Relaxed crystal structures

Cu2HgGeTe2S2 (Fmm2), relaxed in r2SCAN:
{"group": "Fmm2", "cell": {"a": 8.283, "b": 8.326, "c": 11.2}, "sites": [["Cu", "8b", 0.25, 0.25, 0], ["Hg", "4a", 0, 0, 0.2196], ["Ge", "4a", 0, 0, 0.7113], ["Te", "8c", 0, 0.2327, 0.8647], ["S", "8d", 0.2232, 0, 0.5902]]}
